Relaxed surfaces of Ti13S24 (P-1)

Miller indices refer to the conventional cell with roughly a = 9.0 Å, b = 9.0 Å, c = 10.3 Å, alpha = 67.6°, beta = 67.6°, gamma = 82.5°. A slab's termination, or an adsorbate's site, needn't be the most stable one. Unless it was free, the lattice is the bulk crystal's, which may come from another functional.

A (011) slab (48 S and 26 Ti atoms), relaxed in r2SCAN with the first 33 atoms held:
74
Lattice="9.0035 0 0 -2.7303 10.4347 0 0 0 29.881" pbc="T T F"
S 0.239 3.097 11.774
S 0.825 6.572 11.773
Ti 0.611 0.636 12.076
S 6.565 5.185 12.393
S -1.738 8.732 12.394
Ti 6.906 2.843 12.763
S 7.413 0.472 13.038
S 3.99 7.326 13.025
Ti 4.361 4.985 13.434
S 1.394 9.438 13.639
S 4.752 2.588 13.699
Ti 1.778 7.08 13.986
S 1.534 1.137 14.273
S 2.161 4.721 14.333
Ti -0.805 9.175 14.538
S 7.876 3.252 14.934
S -0.435 6.833 14.947
Ti 8.383 0.881 15.209
S 5.293 5.428 15.578
S 5.993 8.975 15.579
Ti 5.675 3.089 15.896
S 6.047 0.628 16.198
S 2.731 7.587 16.199
Ti 3.066 5.129 16.553
S 3.461 2.794 16.845
S 0.12 9.724 16.825
Ti 0.454 7.298 17.154
S 0.204 1.373 17.445
S 0.853 4.93 17.476
Ti -2.132 9.44 17.778
Ti 2.37 9.44 17.778
S 6.617 3.515 18.08
S -1.736 7.071 18.111
S 3.723 8.645 6.974
S 3.984 0.617 7.732
S 4.97 4.575 7.791
Ti 4.205 6.679 8.01
Ti 1.871 8.988 8.437
S 1.518 2.896 8.543
S 2.021 6.43 8.645
Ti 2.115 0.613 9.141
S -0.987 4.973 9.212
S -0.377 8.643 9.208
Ti -0.581 2.634 9.694
S 8.811 0.271 9.774
S 5.287 7.153 9.932
Ti 5.829 4.696 10.012
Ti 1.204 4.674 10.161
S 6.137 2.379 10.402
S 2.743 9.291 10.532
Ti 3.063 6.835 10.944
S 3.472 4.464 11.127
S 2.91 0.987 11.224
Ti 0.487 8.99 11.483
Ti 7.024 1.151 18.355
S 3.987 5.675 18.712
S 4.603 9.084 18.711
Ti 4.42 3.406 18.909
S 4.71 0.839 19.363
S 1.393 7.85 19.431
Ti 1.73 5.438 19.915
S 2.243 3.043 20.025
S -1.295 9.918 19.987
Ti -0.983 7.524 20.228
S 7.901 1.543 20.652
S -0.393 5.351 20.732
Ti 5.423 9.568 20.842
S 5.524 3.714 21.089
Ti 5.661 1.207 21.462
S 6.235 7.565 21.665
Ti 3.446 3.524 21.907
S 2.702 5.644 22.069
S 3.513 9.557 22.154
S 3.899 1.569 22.99
